Relaxed structures: Ba2ScBiO6

Biaxial strain was applied to Ba2ScBiO6 in the (0001) plane. Positive strain is tensile. Indices refer to the conventional cell of the ordered crystal (R-3). On the cubic axes of the simpler crystal in which Sc and Bi aren't told apart, (0001) is of the type {111}. The atoms and the rest of the lattice relaxed, so that the only stress is the imposed one.

Ba2ScBiO6 (R-3), relaxed in mBEEF (VASP):
{"group": "R-3", "cell": {"a": 5.961, "c": 14.584}, "sites": [["Ba", "6c", 0, 0, 0.25], ["Bi", "3a", 0, 0, 0], ["O", "18f", 0.0014, 0.5195, 0.7497], ["Sc", "3b", 0, 0, 0.5]]}

Ba2ScBiO6 (R-3), -2% biaxial strain in the (0001) plane, relaxed in PBEsol (our DFT code) (doubtful: the cell's symmetry or starting geometry may have kept it from a lower structure):
{"group": "R-3", "cell": {"a": 5.786, "c": 14.649}, "sites": [["Ba", "6c", 0, 0, 0.2497], ["Bi", "3a", 0, 0, 0], ["O", "18f", 0.0019, 0.5034, 0.2498], ["Sc", "3b", 0, 0, 0.5]]}

Ba2ScBiO6 (R-3), -2% biaxial strain in the (0001) plane, relaxed in r2SCAN (VASP) (doubtful):
{"group": "R-3", "cell": {"a": 5.82, "c": 14.739}, "sites": [["Ba", "6c", 0, 0, 0.2498], ["Bi", "3a", 0, 0, 0], ["O", "18f", 0.0006, 0.4997, 0.2501], ["Sc", "3b", 0, 0, 0.5]]}

Ba2ScBiO6 (R-3), -2% biaxial strain in the (0001) plane, relaxed in mBEEF (VASP):
{"group": "R-3", "cell": {"a": 5.842, "c": 14.786}, "sites": [["Ba", "6c", 0, 0, 0.2499], ["Bi", "3a", 0, 0, 0], ["O", "18f", 0.0004, 0.5042, 0.7495], ["Sc", "3b", 0, 0, 0.5]]}

Ba2ScBiO6 (R-3), -2% biaxial strain in the (0001) plane, relaxed in HSE06 (our DFT code) (doubtful):
{"group": "R-3", "cell": {"a": 5.789, "c": 14.663}, "sites": [["Ba", "6c", 0, 0, 0.2499], ["Bi", "3a", 0, 0, 0], ["O", "18f", 0.0004, 0.5, 0.7496], ["Sc", "3b", 0, 0, 0.5]]}

Ba2ScBiO6 (R-3), -1% biaxial strain in the (0001) plane, relaxed in PBEsol (our DFT code):
{"group": "R-3", "cell": {"a": 5.845, "c": 14.53}, "sites": [["Ba", "6c", 0, 0, 0.2499], ["Bi", "3a", 0, 0, 0], ["O", "18f", 0.0014, 0.4803, 0.2497], ["Sc", "3b", 0, 0, 0.5]]}

Ba2ScBiO6 (R-3), -1% biaxial strain in the (0001) plane, relaxed in mBEEF (VASP):
{"group": "R-3", "cell": {"a": 5.901, "c": 14.683}, "sites": [["Ba", "6c", 0, 0, 0.25], ["Bi", "3a", 0, 0, 0], ["O", "18f", 0.0009, 0.5147, 0.7496], ["Sc", "3b", 0, 0, 0.5]]}

Ba2ScBiO6 (R-3), +1% biaxial strain in the (0001) plane, relaxed in PBEsol (our DFT code):
{"group": "R-3", "cell": {"a": 5.963, "c": 14.328}, "sites": [["Ba", "6c", 0, 0, 0.2501], ["Bi", "3a", 0, 0, 0], ["O", "18f", 0.0006, 0.4732, 0.2496], ["Sc", "3b", 0, 0, 0.5]]}

Ba2ScBiO6 (R-3), +1% biaxial strain in the (0001) plane, relaxed in r2SCAN (VASP) (doubtful):
{"group": "R-3", "cell": {"a": 5.998, "c": 14.448}, "sites": [["Ba", "6c", 0, 0, 0.2501], ["Bi", "3a", 0, 0, 0], ["O", "18f", 0.0006, 0.5138, 0.75], ["Sc", "3b", 0, 0, 0.5]]}

Ba2ScBiO6 (R-3), +1% biaxial strain in the (0001) plane, relaxed in mBEEF (VASP):
{"group": "R-3", "cell": {"a": 6.02, "c": 14.493}, "sites": [["Ba", "6c", 0, 0, 0.25], ["Bi", "3a", 0, 0, 0], ["O", "18f", 0.0018, 0.5225, 0.7498], ["Sc", "3b", 0, 0, 0.5]]}

Ba2ScBiO6 (R-3), +2% biaxial strain in the (0001) plane, relaxed in PBEsol (our DFT code):
{"group": "R-3", "cell": {"a": 6.023, "c": 14.237}, "sites": [["Ba", "6c", 0, 0, 0.2502], ["Bi", "3a", 0, 0, 0], ["O", "18f", 0.0002, 0.4705, 0.2495], ["Sc", "3b", 0, 0, 0.5]]}

Ba2ScBiO6 (R-3), +2% biaxial strain in the (0001) plane, relaxed in r2SCAN (VASP) (doubtful):
{"group": "R-3", "cell": {"a": 6.057, "c": 14.369}, "sites": [["Ba", "6c", 0, 0, 0.2501], ["Bi", "3a", 0, 0, 0], ["O", "18f", 0.0011, 0.5097, 0.7501], ["Sc", "3b", 0, 0, 0.5]]}

Ba2ScBiO6 (R-3), +2% biaxial strain in the (0001) plane, relaxed in mBEEF (VASP):
{"group": "R-3", "cell": {"a": 6.08, "c": 14.411}, "sites": [["Ba", "6c", 0, 0, 0.25], ["Bi", "3a", 0, 0, 0], ["O", "18f", 0.0023, 0.5249, 0.7499], ["Sc", "3b", 0, 0, 0.5]]}

Ba2ScBiO6 (R-3), +2% biaxial strain in the (0001) plane, other dimensions held, relaxed in PBEsol (our DFT code):
{"group": "R-3", "cell": {"a": 6.023, "c": 14.426}, "sites": [["Ba", "6c", 0, 0, 0.2501], ["Bi", "3a", 0, 0, 0], ["O", "18f", 0.0002, 0.473, 0.2496], ["Sc", "3b", 0, 0, 0.5]]}

Ba2ScBiO6 (R-3), +2% biaxial strain in the (0001) plane, other dimensions held, relaxed in r2SCAN (VASP) (doubtful):
{"group": "R-3", "cell": {"a": 6.057, "c": 14.541}, "sites": [["Ba", "6c", 0, 0, 0.25], ["Bi", "3a", 0, 0, 0], ["O", "18f", 0.0011, 0.5146, 0.75], ["Sc", "3b", 0, 0, 0.5]]}

Ba2ScBiO6 (R-3), +2% biaxial strain in the (0001) plane, other dimensions held, relaxed in mBEEF (VASP):
{"group": "R-3", "cell": {"a": 6.08, "c": 14.583}, "sites": [["Ba", "6c", 0, 0, 0.2499], ["Bi", "3a", 0, 0, 0], ["O", "18f", 0.0022, 0.5226, 0.7498], ["Sc", "3b", 0, 0, 0.5]]}
